Relaxed structures from a DFT study of a vacancy of Al next to interstitial H in Al2O3 (R-3c)

They can include metastable forms and reference structures, such as a clean host or a free molecule. Learned potentials proposed many of the starting structures, and made any amorphous part.

A periodic cell (Al75HO114, charge -2), relaxed in r2SCAN:
190
Lattice="4.7594 10.9914 -4.332 7.1392 -9.6175 -4.332 -11.8986 -1.3739 -4.332" pbc="T T T"
O -0.721 -1.485 -11.906
O 1.651 0.105 -11.916
O -0.92 1.373 -11.914
Al 0.003 -0.001 -11.074
Al 0.003 -2.749 -10.586
Al -2.38 1.371 -10.589
Al 2.388 1.373 -10.594
O -1.647 -5.384 -9.753
O -3.836 -4.124 -9.763
O -1.645 -2.859 -9.755
O -4.032 -1.26 -9.761
O -1.449 -0.004 -9.756
O -4.032 1.267 -9.753
O 0.917 4.102 -9.763
O 0.923 -4.123 -9.743
O 3.102 -2.86 -9.74
O 0.735 -1.265 -9.747
O 5.488 -1.272 -9.743
O 3.3 -0.004 -9.749
O 0.733 1.259 -9.75
O 5.473 1.276 -9.706
O -1.65 2.856 -9.745
O 3.109 2.859 -9.747
O -3.836 4.123 -9.74
O -1.651 5.381 -9.742
Al -2.321 6.939 -8.951
Al -4.764 -5.487 -8.906
Al -0.006 -5.498 -8.895
Al -2.387 -1.382 -8.904
Al 2.38 -1.368 -8.901
Al 7.147 -1.371 -8.917
Al -4.753 2.742 -8.895
Al 0.006 2.749 -8.91
Al 4.754 2.755 -8.897
Al -4.763 -8.246 -8.428
Al -2.397 -4.115 -8.407
Al 2.373 -4.121 -8.418
Al -4.759 -0.021 -8.406
Al -0.003 0 -8.426
Al 4.762 0.008 -8.433
Al 9.525 -0.004 -8.44
Al -2.377 4.141 -8.422
Al 2.383 4.148 -8.437
Al -4.746 8.24 -8.431
H -0.349 7.648 -7.652
O -0.938 -9.609 -7.58
O -3.115 -8.36 -7.586
O -5.498 -6.773 -7.587
O -0.727 -6.76 -7.58
O -3.294 -5.536 -7.636
O 1.455 -5.484 -7.575
O -5.488 -4.249 -7.604
O -0.733 -4.233 -7.581
O 4.028 -4.231 -7.585
O -3.099 -2.63 -7.605
O 1.648 -2.633 -7.58
O 6.407 -2.638 -7.581
O -5.699 -1.373 -7.601
O -0.907 -1.372 -7.588
O 3.836 -1.371 -7.584
O 8.599 -1.376 -7.581
O -3.08 -0.083 -7.637
O 1.649 -0.107 -7.583
O 6.409 -0.113 -7.58
O -5.486 1.483 -7.58
O -0.726 1.49 -7.585
O 4.024 1.485 -7.573
O 8.793 1.485 -7.579
O -3.298 2.756 -7.579
O 1.46 2.751 -7.585
O 6.219 2.752 -7.572
O -5.485 4.007 -7.576
O -0.726 4.015 -7.577
O 4.032 4.004 -7.574
O 8.792 4.012 -7.579
O -7.858 5.602 -7.571
O -3.089 5.619 -7.567
O 1.647 5.585 -7.57
O -0.913 6.846 -7.554
O -5.672 6.868 -7.576
O -3.099 8.13 -7.581
Al -2.352 9.626 -6.77
Al -7.138 -6.867 -6.735
Al -2.381 -6.866 -6.743
Al 2.372 -6.864 -6.738
Al -0.007 -2.747 -6.729
Al 4.757 -2.747 -6.735
Al 9.523 -2.746 -6.734
Al -7.137 1.367 -6.728
Al -2.388 1.367 -6.739
Al 2.379 1.378 -6.741
Al 7.14 1.373 -6.736
Al -4.753 5.487 -6.741
Al 0.038 5.467 -6.712
Al 4.769 5.49 -6.737
Al -4.762 -2.752 -6.541
Al 2.349 -9.623 -6.281
Al -4.757 -5.499 -6.281
Al 4.756 -5.498 -6.258
Al -7.142 -1.375 -6.275
Al -2.382 -1.376 -6.277
Al 2.378 -1.373 -6.253
Al 7.139 -1.373 -6.259
Al -9.521 2.748 -6.252
Al -0.005 2.737 -6.26
Al 4.759 2.746 -6.254
Al 2.406 6.893 -6.279
Al -0.024 -5.489 -6.237
Al -4.755 2.723 -6.235
Al -2.4 6.871 -6.244
Al 7.144 6.875 -6.25
O -4.003 -4.094 -5.527
O -6.313 -2.752 -5.529
O -3.983 -1.421 -5.542
O 3.102 -8.131 -5.409
O 0.915 -6.854 -5.396
O 5.674 -6.874 -5.418
O -1.667 -5.599 -5.408
O 3.109 -5.603 -5.413
O 7.857 -5.612 -5.428
O -8.793 -4.009 -5.413
O 0.734 -4.01 -5.416
O 5.484 -4.016 -5.426
O 3.299 -2.753 -5.424
O -1.45 -2.744 -5.417
O -8.806 -1.479 -5.425
O 0.734 -1.484 -5.414
O 5.484 -1.488 -5.43
O -6.422 0.114 -5.416
O -1.636 0.117 -5.432
O 3.107 0.119 -5.424
O -8.603 1.379 -5.416
O -3.839 1.358 -5.409
O 0.921 1.373 -5.417
O 5.678 1.376 -5.421
O -6.413 2.643 -5.416
O -1.652 2.64 -5.419
O 3.106 2.641 -5.414
O -4.031 4.231 -5.412
O 0.728 4.219 -5.406
O 5.492 4.23 -5.409
O -1.459 5.492 -5.411
O 3.306 5.495 -5.406
O 0.732 6.743 -5.405
O 5.503 6.753 -5.397
O 3.13 8.354 -5.375
O 0.924 9.621 -5.402
Al 4.752 -8.252 -4.579
Al 2.379 -4.116 -4.568
Al -2.523 -4.038 -4.563
Al -4.765 -0.188 -4.556
Al -9.519 0.003 -4.577
Al -0.009 -0.006 -4.573
Al 4.766 -0.003 -4.571
Al -2.38 4.116 -4.572
Al 2.385 4.125 -4.57
Al 4.767 8.242 -4.567
Al 2.381 -6.872 -4.09
Al -0.028 -2.77 -4.082
Al 4.773 -2.737 -4.078
Al -7.108 1.363 -4.082
Al -2.414 1.356 -4.101
Al 2.376 1.372 -4.093
Al -0.001 5.501 -4.082
Al 4.763 5.494 -4.088
O 3.986 -1.254 -3.301
O 1.449 0.005 -3.253
O -0.742 1.264 -3.256
O 4.018 1.273 -3.254
O 1.647 2.858 -3.252
O -0.922 4.121 -3.251
O 1.666 -5.389 -3.239
O -0.874 -4.152 -3.232
O 3.839 -4.118 -3.247
O -3.014 -2.907 -3.193
O 1.646 -2.863 -3.249
O -0.726 -1.261 -3.247
O -5.529 -1.165 -3.194
O -3.297 -0.006 -3.248
O -5.493 1.312 -3.23
O -3.109 2.865 -3.248
O 3.84 4.118 -3.247
O 1.653 5.382 -3.247
Al -2.421 -1.412 -2.446
Al 2.374 -1.372 -2.415
Al -0.006 2.74 -2.412
Al -0.019 -0.011 -1.929
O 0.92 -1.376 -1.084
O -1.652 -0.11 -1.079
O 0.722 1.481 -1.087

A periodic cell (Al75HO114, net moment 2 μB), relaxed in HSEsol:
190
Lattice="4.73 10.9236 -4.3021 7.0951 -9.5581 -4.3021 -11.8251 -1.3654 -4.3021" pbc="T T T"
O -0.726 -1.474 -11.832
O 1.641 0.111 -11.832
O -0.919 1.364 -11.835
Al -0.002 0.002 -10.994
Al 0.021 -2.721 -10.513
Al -2.369 1.363 -10.516
Al 2.364 1.364 -10.51
O -1.629 -5.348 -9.654
O -3.79 -4.103 -9.681
O 0.918 -4.095 -9.68
O -1.624 -2.832 -9.665
O 3.077 -2.837 -9.689
O -4.008 -1.261 -9.676
O 0.725 -1.249 -9.678
O 5.448 -1.248 -9.677
O -1.451 -0.002 -9.679
O 3.28 0.003 -9.678
O -4.01 1.253 -9.677
O 0.717 1.251 -9.69
O 5.451 1.258 -9.68
O -1.647 2.838 -9.692
O 3.09 2.842 -9.685
O -3.819 4.09 -9.691
O 0.918 4.093 -9.689
O -1.645 5.348 -9.693
Al -0.006 2.73 -8.851
Al -4.732 -5.456 -8.842
Al 0.013 -5.459 -8.836
Al -2.369 -1.359 -8.835
Al 2.368 -1.366 -8.842
Al 7.046 -1.401 -8.764
Al -4.733 2.734 -8.843
Al 4.727 2.732 -8.844
Al -2.367 6.819 -8.846
Al -4.735 -8.194 -8.357
Al 2.379 -4.097 -8.371
Al -4.734 0 -8.363
Al -0.001 -0.002 -8.364
Al 4.728 0.004 -8.363
Al 9.451 -0.002 -8.366
Al -2.368 4.098 -8.369
Al 2.351 4.092 -8.357
Al -4.724 8.193 -8.367
Al -2.359 -4.103 -8.341
O 1.452 2.699 -7.564
O -0.729 3.962 -7.56
O -3.122 5.581 -7.579
O -0.917 -9.56 -7.526
O -3.088 -8.303 -7.537
O -5.453 -6.716 -7.536
O -0.719 -6.718 -7.528
O -3.282 -5.467 -7.527
O 1.453 -5.464 -7.531
O -5.452 -4.209 -7.536
O -0.718 -4.207 -7.518
O 4.02 -4.206 -7.536
O -3.089 -2.621 -7.525
O 1.644 -2.624 -7.529
O 6.381 -2.56 -7.49
O -5.649 -1.36 -7.519
O -0.92 -1.367 -7.522
O 3.808 -1.36 -7.528
O 8.557 -1.368 -7.53
O -3.094 -0.112 -7.523
O 1.638 -0.118 -7.529
O 6.365 -0.083 -7.52
O -5.465 1.482 -7.529
O -0.729 1.466 -7.531
O 4.006 1.478 -7.528
O 8.736 1.479 -7.526
O -3.29 2.73 -7.531
O 6.176 2.736 -7.524
O -5.465 3.984 -7.532
O 4.004 3.982 -7.53
O 8.736 3.984 -7.536
O -7.812 5.585 -7.522
O 1.647 5.581 -7.541
O -5.649 6.833 -7.532
O -0.91 6.823 -7.535
O -3.088 8.086 -7.533
Al -7.098 -6.828 -6.697
Al -2.361 -6.832 -6.687
Al 2.372 -6.832 -6.698
Al -4.733 -2.732 -6.693
Al 0.007 -2.729 -6.693
Al 4.762 -2.727 -6.723
Al -7.09 1.359 -6.679
Al -2.365 1.369 -6.69
Al 2.362 1.358 -6.699
Al 7.095 1.369 -6.688
Al 4.752 5.443 -6.7
Al -4.727 5.461 -6.699
Al -2.363 9.555 -6.686
Al 9.492 -2.658 -6.641
Al -0.045 5.408 -6.604
Al 2.462 6.818 -6.274
Al 2.365 -9.571 -6.202
Al -4.733 -5.466 -6.213
Al 0.007 -5.464 -6.212
Al 4.701 -5.462 -6.205
Al -7.095 -1.368 -6.21
Al -2.366 -1.364 -6.207
Al 2.374 -1.371 -6.215
Al 7.075 -1.378 -6.205
Al -9.439 2.71 -6.166
Al -4.728 2.736 -6.212
Al 0.003 2.727 -6.231
Al 4.726 2.724 -6.214
Al -2.37 6.827 -6.225
Al 7.098 6.831 -6.215
O 0.763 4.18 -5.487
O -1.516 5.46 -5.495
O 0.759 6.849 -5.535
O 3.09 -8.083 -5.378
O 0.919 -6.829 -5.378
O 5.653 -6.825 -5.38
O -1.636 -5.581 -5.386
O 3.079 -5.574 -5.375
O 7.824 -5.559 -5.399
O -8.739 -3.977 -5.387
O -4.008 -3.984 -5.386
O 0.726 -3.983 -5.379
O 5.459 -3.992 -5.384
O -6.18 -2.734 -5.38
O -1.457 -2.735 -5.366
O 3.286 -2.735 -5.381
O -8.736 -1.473 -5.377
O -4.003 -1.483 -5.367
O 0.723 -1.478 -5.378
O 5.447 -1.471 -5.351
O -6.369 0.11 -5.373
O -1.644 0.114 -5.374
O 3.087 0.111 -5.375
O -8.535 1.356 -5.371
O -3.815 1.367 -5.375
O 0.918 1.361 -5.381
O 5.645 1.369 -5.369
O -6.376 2.617 -5.382
O -1.637 2.623 -5.376
O 3.089 2.613 -5.379
O -4.01 4.211 -5.383
O 5.446 4.207 -5.375
O 3.28 5.462 -5.382
O 5.452 6.717 -5.381
O 3.108 8.303 -5.39
O 0.91 9.542 -5.359
Al -2.375 -4.122 -4.563
Al 2.286 4.084 -4.611
Al -2.318 4.163 -4.597
Al 4.73 -8.192 -4.54
Al 2.366 -4.091 -4.542
Al -9.458 -0.009 -4.53
Al -4.725 -0.003 -4.534
Al -0.002 0.004 -4.546
Al 4.726 0.004 -4.536
Al 4.735 8.203 -4.539
Al 2.364 -6.831 -4.066
Al -4.746 -2.742 -4.063
Al 0.004 -2.725 -4.07
Al 4.726 -2.725 -4.074
Al -7.088 1.361 -4.051
Al -2.367 1.384 -4.063
Al 2.363 1.37 -4.068
Al 4.724 5.476 -4.073
H -0.49 4.964 -3.293
O 1.646 -5.351 -3.229
O -0.895 -4.105 -3.242
O 3.813 -4.094 -3.232
O -3.102 -2.851 -3.202
O 1.64 -2.84 -3.228
O -5.452 -1.255 -3.224
O -0.729 -1.253 -3.227
O 4.003 -1.247 -3.223
O -3.28 0.002 -3.221
O 1.444 0.004 -3.226
O -5.449 1.252 -3.226
O -0.722 1.262 -3.225
O 4.002 1.264 -3.223
O -3.073 2.856 -3.22
O 1.639 2.856 -3.229
O -0.922 4.088 -3.208
O 3.779 4.133 -3.228
O 1.845 5.359 -3.216
Al -2.368 -1.356 -2.374
Al 2.365 -1.363 -2.392
Al 0.023 2.709 -2.374
Al -0.001 -0.004 -1.915
O 0.919 -1.36 -1.077
O -1.643 -0.112 -1.075
O 0.728 1.479 -1.075

A periodic cell (Al75HO114, charge -1, net moment 1 μB), relaxed in HSEsol:
190
Lattice="4.73 10.9236 -4.3021 7.0951 -9.5581 -4.3021 -11.8251 -1.3654 -4.3021" pbc="T T T"
O -0.718 -1.477 -11.827
O 1.642 0.106 -11.83
O -0.915 1.365 -11.832
Al -0.001 -0.005 -10.995
Al 0.002 -2.734 -10.514
Al -2.363 1.365 -10.511
Al 2.347 1.381 -10.518
O -1.637 -5.351 -9.686
O -3.811 -4.098 -9.696
O 0.922 -4.098 -9.676
O -1.637 -2.844 -9.687
O 3.088 -2.839 -9.674
O 0.729 -1.256 -9.68
O -4.006 -1.25 -9.694
O 5.464 -1.245 -9.707
O -1.441 -0.005 -9.69
O 3.27 0.007 -9.67
O -4.007 1.258 -9.688
O 0.72 1.251 -9.68
O 5.449 1.259 -9.653
O -1.642 2.842 -9.677
O 3.09 2.841 -9.68
O -3.813 4.1 -9.676
O 0.914 4.077 -9.694
O -1.641 5.347 -9.678
Al -2.306 6.89 -8.891
Al -4.733 -5.452 -8.842
Al -0.007 -5.463 -8.838
Al -2.371 -1.373 -8.842
Al 2.358 -1.367 -8.832
Al 7.102 -1.374 -8.843
Al -4.724 2.728 -8.843
Al 0.002 2.734 -8.844
Al 4.723 2.74 -8.834
Al -4.732 -8.189 -8.369
Al 2.36 -4.1 -8.363
Al -4.728 -0.02 -8.352
Al -0.003 -0.002 -8.368
Al 9.469 -0.004 -8.378
Al -2.361 4.115 -8.368
Al 2.366 4.12 -8.376
Al -4.72 8.187 -8.377
Al -2.381 -4.088 -8.35
Al 4.735 0.01 -8.345
H -0.213 7.483 -7.664
O -3.274 -5.499 -7.581
O -3.061 -0.081 -7.579
O -0.932 -9.557 -7.524
O -3.093 -8.309 -7.532
O -5.461 -6.726 -7.535
O -0.72 -6.724 -7.528
O 1.448 -5.472 -7.529
O -5.454 -4.216 -7.545
O -0.723 -4.213 -7.53
O 4.003 -4.211 -7.531
O -3.082 -2.61 -7.547
O 1.641 -2.621 -7.527
O 6.364 -2.618 -7.534
O -5.661 -1.365 -7.544
O -0.904 -1.365 -7.534
O 3.815 -1.365 -7.536
O 8.542 -1.366 -7.533
O 1.641 -0.112 -7.53
O 6.373 -0.113 -7.53
O -5.448 1.479 -7.53
O -0.718 1.479 -7.531
O 4.004 1.479 -7.523
O 8.737 1.476 -7.535
O -3.279 2.743 -7.529
O 1.451 2.732 -7.531
O 6.18 2.733 -7.528
O -5.45 3.987 -7.526
O -0.723 3.979 -7.523
O 4.01 3.98 -7.527
O 8.74 3.987 -7.525
O -7.811 5.571 -7.522
O -3.063 5.594 -7.52
O 1.634 5.55 -7.514
O -5.639 6.828 -7.526
O -0.891 6.785 -7.513
O -3.077 8.084 -7.522
Al -7.093 -6.821 -6.688
Al -2.367 -6.818 -6.693
Al 2.362 -6.818 -6.679
Al -0.006 -2.733 -6.684
Al 4.727 -2.733 -6.684
Al 9.464 -2.73 -6.687
Al -7.092 1.361 -6.696
Al -2.366 1.366 -6.7
Al 2.364 1.369 -6.692
Al 7.098 1.367 -6.685
Al 0.034 5.412 -6.658
Al -4.721 5.463 -6.696
Al 4.73 5.463 -6.691
Al -2.438 9.559 -6.651
Al -4.73 -2.733 -6.5
Al 2.39 -9.534 -6.167
Al -4.726 -5.462 -6.236
Al -0.023 -5.457 -6.198
Al 4.729 -5.462 -6.212
Al -7.098 -1.368 -6.235
Al -2.362 -1.367 -6.236
Al 2.363 -1.365 -6.206
Al 7.096 -1.365 -6.209
Al -9.463 2.732 -6.21
Al -4.729 2.73 -6.214
Al -0.002 2.714 -6.215
Al 4.73 2.733 -6.209
Al -2.377 6.821 -6.206
Al 2.375 6.844 -6.233
Al 7.098 6.834 -6.209
O -3.978 -4.062 -5.482
O -6.262 -2.718 -5.462
O -3.96 -1.401 -5.49
O 3.092 -8.066 -5.368
O 0.918 -6.827 -5.377
O 5.641 -6.83 -5.38
O -1.655 -5.567 -5.371
O 3.088 -5.571 -5.374
O 7.809 -5.579 -5.388
O -8.737 -3.981 -5.375
O 0.729 -3.989 -5.381
O 5.451 -3.988 -5.387
O -1.441 -2.727 -5.378
O 3.282 -2.734 -5.386
O -8.752 -1.47 -5.386
O 0.728 -1.48 -5.377
O 5.45 -1.478 -5.392
O -6.374 0.119 -5.385
O -1.632 0.122 -5.388
O 3.09 0.118 -5.388
O -8.548 1.364 -5.377
O -3.81 1.374 -5.379
O 0.918 1.361 -5.378
O 5.646 1.369 -5.384
O -6.37 2.62 -5.375
O -1.641 2.621 -5.378
O 3.087 2.623 -5.378
O -4.004 4.211 -5.379
O 0.721 4.188 -5.364
O 5.457 4.208 -5.374
O -1.448 5.458 -5.373
O 3.284 5.462 -5.371
O 0.722 6.697 -5.364
O 5.462 6.713 -5.366
O 0.902 9.555 -5.382
O 3.099 8.307 -5.349
Al -4.683 -0.078 -4.615
Al 4.739 -8.195 -4.534
Al 2.365 -4.088 -4.537
Al -2.495 -4.021 -4.533
Al -9.471 -0.005 -4.547
Al -0.004 -0.009 -4.542
Al 4.738 -0.002 -4.539
Al -2.366 4.092 -4.54
Al 2.37 4.098 -4.537
Al 4.733 8.191 -4.538
Al 2.367 -6.82 -4.05
Al -0.025 -2.752 -4.06
Al -7.1 1.353 -4.078
Al -2.373 1.355 -4.068
Al 2.362 1.363 -4.065
Al -0.001 5.462 -4.05
Al 4.732 5.463 -4.063
Al 4.744 -2.72 -4.049
O 3.968 -1.245 -3.27
O 1.647 -5.352 -3.22
O -0.894 -4.115 -3.216
O 3.811 -4.092 -3.226
O -3.045 -2.884 -3.174
O 1.634 -2.846 -3.227
O -0.725 -1.253 -3.228
O -5.555 -1.055 -3.207
O -3.294 -0.003 -3.225
O 1.438 0.003 -3.23
O -5.472 1.217 -3.221
O -0.732 1.254 -3.228
O 3.996 1.263 -3.232
O -3.099 2.837 -3.225
O 1.64 2.84 -3.226
O -0.923 4.092 -3.226
O 3.816 4.095 -3.225
O 1.642 5.346 -3.224
Al -2.394 -1.406 -2.432
Al 2.359 -1.364 -2.399
Al -0.002 2.725 -2.392
Al -0.018 -0.011 -1.916
O 0.914 -1.367 -1.077
O -1.653 -0.112 -1.077
O 0.713 1.472 -1.078

A periodic cell (Al75HO114, charge -2), relaxed in HSEsol:
190
Lattice="4.73 10.9236 -4.3021 7.0951 -9.5581 -4.3021 -11.8251 -1.3654 -4.3021" pbc="T T T"
O -0.717 -1.477 -11.824
O 1.641 0.105 -11.833
O -0.916 1.365 -11.832
Al 0.003 -0.001 -10.997
Al 0.004 -2.732 -10.514
Al -2.365 1.362 -10.516
Al 2.373 1.364 -10.521
O -1.638 -5.349 -9.686
O -3.811 -4.099 -9.696
O 0.919 -4.098 -9.676
O -1.635 -2.843 -9.688
O 3.082 -2.844 -9.673
O -4.007 -1.251 -9.694
O 0.73 -1.255 -9.68
O 5.453 -1.262 -9.673
O -1.439 -0.004 -9.69
O 3.281 -0.003 -9.681
O -4.008 1.257 -9.686
O 0.728 1.25 -9.682
O -1.641 2.839 -9.677
O 3.089 2.843 -9.68
O -3.812 4.097 -9.673
O 0.913 4.077 -9.696
O -1.642 5.346 -9.675
O 5.439 1.267 -9.64
Al 7.102 -1.363 -8.853
Al -2.307 6.894 -8.886
Al -4.735 -5.454 -8.845
Al -0.006 -5.464 -8.833
Al -2.371 -1.373 -8.842
Al 2.365 -1.36 -8.839
Al -4.724 2.724 -8.833
Al 0.005 2.732 -8.847
Al 4.725 2.738 -8.835
Al -4.733 -8.195 -8.371
Al -2.382 -4.09 -8.35
Al 2.358 -4.096 -8.361
Al -0.003 0 -8.369
Al 4.732 0.007 -8.375
Al 9.466 -0.004 -8.381
Al -2.362 4.114 -8.365
Al 2.368 4.121 -8.379
Al -4.716 8.189 -8.373
Al -4.729 -0.021 -8.348
O -3.275 -5.504 -7.584
O -5.453 -4.222 -7.552
O -3.081 -2.613 -7.553
O -3.059 -0.083 -7.586
H -0.338 7.612 -7.601
O -0.934 -9.55 -7.527
O -3.095 -8.309 -7.533
O -5.463 -6.729 -7.535
O -0.722 -6.717 -7.527
O 1.444 -5.451 -7.522
O -0.727 -4.209 -7.529
O 4.004 -4.206 -7.532
O 1.638 -2.616 -7.528
O 6.368 -2.62 -7.528
O -5.665 -1.366 -7.549
O -0.903 -1.364 -7.536
O 3.81 -1.363 -7.531
O 8.544 -1.368 -7.528
O 1.639 -0.108 -7.531
O 6.37 -0.113 -7.527
O -5.451 1.476 -7.528
O -0.721 1.482 -7.533
O 4.001 1.477 -7.521
O 8.739 1.477 -7.527
O -3.279 2.739 -7.526
O 1.45 2.734 -7.532
O 6.179 2.735 -7.519
O -5.45 3.981 -7.524
O -0.721 3.989 -7.525
O 4.007 3.978 -7.522
O 8.738 3.986 -7.527
O -7.809 5.568 -7.519
O -3.068 5.587 -7.517
O 1.638 5.55 -7.516
O -5.639 6.826 -7.524
O -0.906 6.81 -7.501
O -3.081 8.079 -7.526
Al -7.094 -6.824 -6.688
Al -2.366 -6.824 -6.695
Al 2.358 -6.823 -6.69
Al -0.007 -2.731 -6.682
Al 4.728 -2.73 -6.688
Al 9.464 -2.729 -6.687
Al -7.093 1.358 -6.681
Al -2.373 1.359 -6.691
Al 2.364 1.37 -6.694
Al 7.095 1.365 -6.688
Al 0.035 5.435 -6.666
Al -4.722 5.454 -6.694
Al 4.738 5.457 -6.69
Al -2.337 9.567 -6.72
Al -4.732 -2.735 -6.498
Al 2.336 -9.565 -6.237
Al -4.728 -5.465 -6.239
Al -0.023 -5.455 -6.195
Al 4.726 -5.464 -6.216
Al -7.098 -1.367 -6.233
Al -2.367 -1.367 -6.235
Al 2.363 -1.364 -6.21
Al 7.095 -1.365 -6.216
Al -9.462 2.731 -6.209
Al -4.726 2.707 -6.194
Al -0.005 2.721 -6.218
Al 4.73 2.729 -6.212
Al -2.383 6.831 -6.202
Al 2.389 6.849 -6.235
Al 7.1 6.832 -6.208
O -3.977 -4.068 -5.489
O -6.274 -2.736 -5.491
O -3.96 -1.41 -5.504
O 3.082 -8.08 -5.372
O 0.911 -6.812 -5.36
O 5.641 -6.832 -5.381
O -1.657 -5.565 -5.37
O 3.089 -5.57 -5.375
O 7.807 -5.579 -5.39
O -8.739 -3.984 -5.375
O 0.73 -3.984 -5.379
O 5.449 -3.99 -5.388
O -1.439 -2.727 -5.38
O 3.28 -2.736 -5.386
O -8.753 -1.471 -5.388
O 0.729 -1.476 -5.376
O 5.449 -1.479 -5.392
O -6.383 0.115 -5.38
O -1.626 0.118 -5.395
O 3.087 0.12 -5.387
O -3.815 1.349 -5.371
O -8.549 1.37 -5.378
O 0.916 1.364 -5.38
O 5.645 1.368 -5.383
O -6.375 2.626 -5.379
O -1.643 2.622 -5.381
O 3.086 2.623 -5.377
O -4.007 4.206 -5.375
O 0.722 4.194 -5.367
O 5.457 4.205 -5.372
O -1.448 5.459 -5.375
O 3.287 5.461 -5.369
O 0.727 6.7 -5.366
O 5.467 6.71 -5.361
O 0.92 9.562 -5.362
O 3.109 8.303 -5.34
Al 4.722 -8.201 -4.546
Al 2.364 -4.091 -4.536
Al -2.503 -4.016 -4.53
Al -4.736 -0.181 -4.523
Al -9.46 0.002 -4.544
Al -0.008 -0.006 -4.54
Al 4.737 -0.002 -4.539
Al -2.365 4.091 -4.54
Al 2.37 4.099 -4.537
Al 4.738 8.191 -4.535
Al 2.366 -6.83 -4.063
Al -0.027 -2.752 -4.056
Al 4.743 -2.72 -4.05
Al -2.398 1.348 -4.073
Al -7.065 1.354 -4.056
Al 2.362 1.364 -4.066
Al 0 5.466 -4.055
Al 4.733 5.46 -4.06
O 3.961 -1.244 -3.279
O 1.655 -5.355 -3.217
O -0.874 -4.126 -3.213
O 3.814 -4.093 -3.225
O -3.002 -2.89 -3.171
O 1.636 -2.846 -3.226
O -0.722 -1.252 -3.224
O -5.492 -1.162 -3.172
O -3.277 -0.004 -3.223
O 1.439 0.005 -3.23
O -5.457 1.3 -3.211
O -0.736 1.255 -3.233
O 3.994 1.264 -3.232
O -3.089 2.848 -3.225
O 1.638 2.841 -3.229
O -0.918 4.096 -3.228
O 3.815 4.093 -3.225
O 1.643 5.347 -3.224
Al -2.406 -1.404 -2.426
Al 2.359 -1.364 -2.397
Al -0.006 2.723 -2.395
Al -0.018 -0.011 -1.916
O 0.916 -1.368 -1.076
O -1.643 -0.111 -1.071
O 0.717 1.473 -1.08
